Relaxed surfaces of CuMgZnAlS4 (I-4)

Miller indices refer to the conventional cell with roughly a = 5.4 Å, c = 10.7 Å. A slab's termination, or an adsorbate's site, needn't be the most stable one. Unless it was free, the lattice is the bulk crystal's, which may come from another functional.

A (101) slab (6 Al, 6 Cu, 6 Mg, 24 S and 6 Zn atoms), relaxed in r2SCAN with the first 18 atoms held:
48
Lattice="6.5983 0 0 -2.1537 9.8769 0 0 0 28.8284" pbc="T T F"
Cu 4.376 1 11.996
Cu 0 5.938 11.996
S 3.376 3.011 12.621
S -1 7.949 12.621
Mg 1.077 2.485 13.205
Mg 3.299 7.423 13.205
S -0.1 4.515 13.839
S 2.123 9.453 13.839
Al 4.376 3.969 14.414
Al 0 8.908 14.414
S 1.085 0.92 15.065
S 3.307 5.858 15.065
Zn 5.453 0.515 15.623
Zn 1.077 5.454 15.623
S 4.322 2.493 16.133
S -0.054 7.432 16.133
Cu 2.154 2 16.832
Cu 4.376 6.939 16.832
S 5.644 2.237 7.63
S 1.335 7.171 7.607
Cu 6.217 0.249 8.081
Mg -0.655 6.49 8.552
Mg 3.568 1.666 8.683
S 2.137 3.53 8.948
S 4.399 8.286 9.092
Al 0.057 2.955 9.528
Al 2.176 7.823 9.491
S 5.53 4.822 10.224
S 1.182 9.761 10.255
Zn 3.255 4.451 10.757
Zn -1.051 9.419 10.824
S -0.055 1.5 11.289
S 2.159 6.427 11.301
S 1.143 4 17.437
S 3.389 8.958 17.479
Mg 1.086 8.456 18.008
Mg 5.482 3.431 18.086
S 4.21 5.475 18.616
S 1.999 0.555 18.666
Al 6.453 0.103 19.316
Al 2.098 4.854 19.319
S 0.929 6.785 19.827
S 5.404 1.944 19.985
Zn 3.138 1.959 20.069
Zn -1.363 6.838 20.069
Cu 2.522 7.821 20.783
S 2.122 3.62 21.091
S 4.451 8.632 21.158

A (100) slab (4 Al, 4 Cu, 4 Mg, 16 S and 4 Zn atoms), relaxed in r2SCAN:
32
Lattice="5.4154 0 0 0 10.747 0 0 0 25.1798" pbc="T T F"
S 1.569 1.433 7.049
S 3.634 9.214 6.986
Al 2.701 10.723 8.236
Mg 5.246 8.513 8.438
Zn 0.259 2.08 8.616
Cu 2.7 5.384 9.501
S 3.999 1.207 9.792
S 1.104 4.026 9.851
S 1.434 9.556 9.868
S 4.23 6.792 9.954
Cu 5.407 0.027 11.192
Mg 2.711 2.692 11.201
Zn 2.678 8.141 11.189
Al 0.018 5.402 11.303
S 1.413 6.683 12.531
S 1.295 1.31 12.648
S 4.109 4.126 12.606
S 4.014 9.499 12.574
Al 2.69 0.028 13.877
Zn 0.029 2.767 13.991
Cu 2.716 5.4 13.987
Mg 5.412 8.066 13.979
S 3.893 1.418 15.226
S 1.274 4.183 15.312
S 1.604 9.399 15.329
S 4.125 6.581 15.388
Cu 0.007 0.011 15.678
Zn 2.449 7.453 16.564
Mg 2.877 3.14 16.742
Al 0.007 5.349 16.944
S 1.139 6.806 18.131
S 4.489 3.84 18.194

A (101) slab (3 Al, 3 Cu, 3 Mg, 12 S and 3 Zn atoms), relaxed in r2SCAN with the first 8 atoms held:
24
Lattice="5.4154 0 0 -2.7077 6.0172 0 0 0 28.1287" pbc="T T F"
Cu 2.708 3.58 11.996
S 1.284 1.843 12.621
Mg 0 5.98 13.205
S -1.368 4.074 13.839
Al 0 2.362 14.414
S 4.131 0.612 15.065
Zn 2.708 4.761 15.623
S 1.368 2.918 16.133
S 0.956 4.261 7.522
Cu 2.527 5.609 7.991
Mg 2.452 2.71 8.562
S 1.387 0.609 9.013
Al 0.003 4.827 9.511
S -1.279 3.083 10.185
Zn -0.043 1.202 10.893
S 1.361 5.338 11.225
Cu 2.688 1.132 16.867
S -1.418 5.407 17.396
Mg 0.01 3.595 18.152
S 4.129 1.593 18.586
Al 2.764 5.883 19.335
S 1.491 4.14 19.933
Zn 2.399 2.071 20.025
S 1.348 0.409 20.994

A (110) slab (3 Al, 3 Cu, 3 Mg, 12 S and 3 Zn atoms), relaxed in r2SCAN with the first 8 atoms held:
24
Lattice="6.5983 0 0 -2.1537 6.237 0 0 0 23.9917" pbc="T T F"
Cu 0 0 11.049
S 0.1 2.328 10.989
Al 2.222 3.118 11.049
S 2.277 5.383 11.108
S 3.222 2.333 12.924
Zn 3.299 0 12.963
Mg -1.077 3.118 12.963
S -1.085 5.548 13.002
S 2.326 5.471 7.047
S 0.042 2.307 7.147
Al 6.314 0.211 7.69
Cu 1.951 3.363 7.729
Zn -1.028 3.086 9.051
S -1.11 5.423 9.133
Mg 1.179 6.196 9.056
S 3.339 2.391 9.221
S 2.324 5.409 14.81
Al 6.58 0.017 14.887
S 0.08 2.288 14.952
Cu 2.387 3.013 15.016
Zn 5.104 3.225 16.332
Mg 3.084 0.24 16.45
S -1.218 5.464 16.751
S 3.186 2.476 17.09

A (102) slab (6 Al, 6 Cu, 6 Mg, 24 S and 6 Zn atoms), relaxed in r2SCAN with the first 16 atoms held:
48
Lattice="5.4154 0 0 0 15.258 0 0 0 24.0194" pbc="T T F"
S 4.076 13.319 10.974
S 4.131 1.919 11.138
Al 0 3.785 11.076
S 4.047 5.591 11.072
Mg 0 7.599 11.076
S 3.992 9.569 11.117
Cu 0 11.414 11.076
Zn 0 15.228 11.076
S 1.368 3.768 12.882
S 1.284 0.017 13.025
Cu 2.708 1.863 12.983
Zn 2.708 5.677 12.983
S 1.423 7.626 13.045
Al 2.708 9.492 12.983
S 1.339 11.298 12.98
Mg 2.708 13.306 12.983
S 4.072 1.926 7.026
S 4.023 5.714 7.055
S 4.017 9.397 7.218
S 3.842 13.412 7.198
Cu 4.987 0.042 7.741
Zn 5.071 3.767 7.678
Al 5.001 7.506 7.749
Mg 5.111 11.507 7.67
Mg 2.773 1.869 9.026
Cu 2.862 5.711 9.056
S 1.375 7.569 9.06
Al 2.742 13.397 9.118
S 1.331 3.902 9.238
Zn 2.682 9.544 9.162
S 1.332 15.16 9.173
S 1.457 11.484 9.26
S 4.095 1.733 14.826
S 4.11 9.463 14.78
Mg 5.389 3.74 14.897
S 4.036 5.78 14.92
Al 0.026 15.13 14.936
Cu 0.142 7.606 15.001
Zn 0.092 11.42 15.032
S 4.113 13.313 14.953
Zn 2.367 1.78 16.257
Al 2.306 5.744 16.299
Cu 2.291 13.283 16.293
Mg 2.415 9.541 16.494
S 1.228 15.217 16.808
S 1.436 3.808 16.865
S 1.269 7.485 17.03
S 1.21 11.462 16.995
